Relaxed structures from a DFT study of these cases:
- Zr in place of one Co atom 0.7 Å below the Si-terminated CoSi2(111) surface
- Zr in place of one Co atom 3.8 Å below the Si-terminated CoSi2(111) surface

They can include metastable forms, forms that only their symmetry keeps from distorting, and reference structures, such as a clean host or a free molecule. Many lattices were held, and may come from another functional. Learned potentials proposed many of the starting structures, and made any amorphous part.

A slab (15 Co, 32 Si and 1 Zr atoms), relaxed in rev-vdW-DF2 with the first 12 atoms held:
48
Lattice="7.5604 0 0 -3.7802 6.5475 0 0 0 24.3" pbc="T T F"
Si 0 2.183 5.5
Si 3.78 2.183 5.5
Si -1.89 5.456 5.5
Si 1.89 5.456 5.5
Co 1.89 1.091 6.272
Co 5.67 1.091 6.272
Co 0 4.365 6.272
Co 3.78 4.365 6.272
Si 0 0 7.043
Si 3.78 0 7.043
Si -1.89 3.274 7.043
Si 1.89 3.274 7.043
Si 1.895 1.091 8.56
Si 5.662 1.089 8.553
Si 0.007 4.373 8.568
Si 3.786 4.361 8.55
Co 3.78 6.532 9.345
Co 3.777 0.013 9.388
Co 1.919 3.273 9.39
Co 5.664 3.274 9.356
Si -0.002 2.172 10.068
Si 1.896 5.464 10.149
Si 3.807 2.184 10.212
Si -1.894 5.453 10.158
Si 3.771 0.028 11.686
Si -1.868 3.27 11.659
Si 1.978 3.291 11.7
Si 3.761 6.538 11.651
Co 0.074 2.188 12.339
Co -1.915 5.458 12.482
Co 1.861 5.483 12.477
Co 3.867 2.195 12.603
Si 1.958 1.088 13.234
Si -0.018 4.346 13.177
Si 3.741 4.392 13.297
Si 5.75 1.097 13.35
Si 0.13 2.173 14.55
Si -1.946 5.438 14.737
Si 1.681 5.423 14.767
Si 3.827 2.23 14.958
Co -0.174 4.174 15.499
Co 1.852 1.073 15.578
Co 3.592 4.57 15.617
Si 1.825 3.28 16.159
Zr 6.179 1.003 16.301
Si -0.115 6.384 16.345
Si 5.442 3.616 16.563
Si -2.923 6.092 16.975

A slab (15 Co, 32 Si and 1 Zr atoms), relaxed in rev-vdW-DF2 with the first 12 atoms held:
48
Lattice="7.5604 0 0 -3.7802 6.5475 0 0 0 24.3" pbc="T T F"
Si 0 2.183 5.5
Si 3.78 2.183 5.5
Si -1.89 5.456 5.5
Si 1.89 5.456 5.5
Co 1.89 1.091 6.272
Co 5.67 1.091 6.272
Co 0 4.365 6.272
Co 3.78 4.365 6.272
Si 0 0 7.043
Si 3.78 0 7.043
Si -1.89 3.274 7.043
Si 1.89 3.274 7.043
Si 1.901 1.088 8.557
Si 5.67 1.091 8.556
Si -0.008 4.357 8.557
Si 3.777 4.376 8.557
Co 0.007 0.02 9.366
Co 1.89 3.274 9.386
Co 5.649 3.27 9.366
Co 0.014 6.531 9.366
Si -0.013 2.198 10.146
Si 3.773 2.163 10.146
Si -1.89 5.456 10.14
Si 1.91 5.46 10.146
Si 0.009 0.068 11.656
Si 5.607 3.247 11.656
Si 1.89 3.273 11.701
Si 0.054 6.505 11.656
Co 3.728 2.084 12.489
Co -0.059 2.277 12.489
Co -1.89 5.456 12.455
Co 2.001 5.46 12.489
Si 1.761 1.085 13.2
Si 3.85 4.256 13.2
Si 0.059 4.479 13.2
Si 5.67 1.091 13.336
Si -1.89 5.456 14.729
Si 3.524 1.878 14.757
Si -0.135 2.555 14.757
Si 2.281 5.386 14.757
Co 1.366 1.075 15.513
Co 4.056 3.918 15.513
Co 0.248 4.827 15.513
Si 1.889 3.273 16.102
Zr 5.671 1.09 16.22
Si 3.184 0.145 16.504
Si -1.467 3.717 16.504
Si 3.953 5.958 16.504

A slab (15 Co, 32 Si and 1 Zr atoms), relaxed in rev-vdW-DF2 with the first 12 atoms held:
48
Lattice="7.5604 0 0 -3.7802 6.5475 0 0 0 24.3" pbc="T T F"
Si 0 2.183 5.5
Si 3.78 2.183 5.5
Si -1.89 5.456 5.5
Si 1.89 5.456 5.5
Co 1.89 1.091 6.272
Co 5.67 1.091 6.272
Co 0 4.365 6.272
Co 3.78 4.365 6.272
Si 0 0 7.043
Si 3.78 0 7.043
Si -1.89 3.274 7.043
Si 1.89 3.274 7.043
Si 5.726 1.067 8.545
Si 3.732 4.329 8.545
Si -0.007 4.425 8.545
Si 1.89 1.091 8.572
Co -1.89 3.274 9.339
Co 3.843 0.072 9.397
Co 1.796 3.292 9.397
Co 3.811 6.457 9.397
Si -0.049 2.097 10.128
Si 3.731 2.267 10.128
Si -1.792 5.456 10.128
Si 1.89 5.456 10.296
Si -1.89 3.273 11.591
Si 3.873 0.263 11.672
Si 1.615 3.221 11.671
Si -3.598 6.335 11.671
Co -0.182 1.857 12.47
Co 3.589 2.502 12.47
Co -1.518 5.461 12.47
Si 1.89 1.091 13.244
Si 5.378 1.439 13.303
Si -0.156 3.936 13.303
Si 4.229 4.444 13.303
Zr 1.89 5.455 13.297
Si -0.038 2.059 14.835
Si 3.693 2.277 14.836
Si -1.764 5.484 14.836
Co 1.89 1.09 15.613
Co 5.576 1.095 15.571
Co 0.044 4.28 15.571
Co 3.831 4.444 15.571
Si 1.89 5.455 15.992
Si -1.89 3.273 16.223
Si 3.669 0.043 16.297
Si 0.093 0.074 16.297
Si 1.908 3.155 16.297

A slab (15 Co, 32 Si and 1 Zr atoms), relaxed in rev-vdW-DF2 with the first 12 atoms held:
48
Lattice="7.5604 0 0 -3.7802 6.5475 0 0 0 24.3" pbc="T T F"
Si 0 2.183 5.5
Si 3.78 2.183 5.5
Si -1.89 5.456 5.5
Si 1.89 5.456 5.5
Co 1.89 1.091 6.272
Co 5.67 1.091 6.272
Co 0 4.365 6.272
Co 3.78 4.365 6.272
Si 0 0 7.043
Si 3.78 0 7.043
Si -1.89 3.274 7.043
Si 1.89 3.274 7.043
Si 5.616 1.067 8.545
Si 0.048 4.329 8.545
Si 3.789 4.424 8.544
Si 1.891 1.091 8.573
Co 5.67 3.273 9.339
Co 7.499 0.07 9.394
Co 1.985 3.292 9.399
Co -0.03 6.456 9.398
Si 3.83 2.095 10.129
Si 0.048 2.265 10.125
Si -1.988 5.456 10.128
Si 1.891 5.456 10.295
Si 5.67 3.272 11.59
Si -0.093 0.259 11.669
Si 2.168 3.22 11.674
Si -0.181 6.334 11.673
Co 3.963 1.856 12.471
Co 0.19 2.499 12.464
Co -2.262 5.459 12.471
Si 1.891 1.089 13.243
Si 5.965 1.437 13.301
Si 3.937 3.934 13.305
Si -0.446 4.44 13.301
Zr 1.891 5.454 13.301
Si 3.822 2.058 14.837
Si 0.09 2.275 14.833
Si -2.013 5.481 14.835
Co 1.893 1.09 15.612
Co 5.769 1.093 15.568
Co 3.74 4.28 15.575
Co -0.048 4.441 15.57
Si 1.893 5.455 15.998
Si -1.887 3.27 16.224
Si 0.115 0.04 16.298
Si 3.689 0.07 16.295
Si 1.873 3.154 16.297
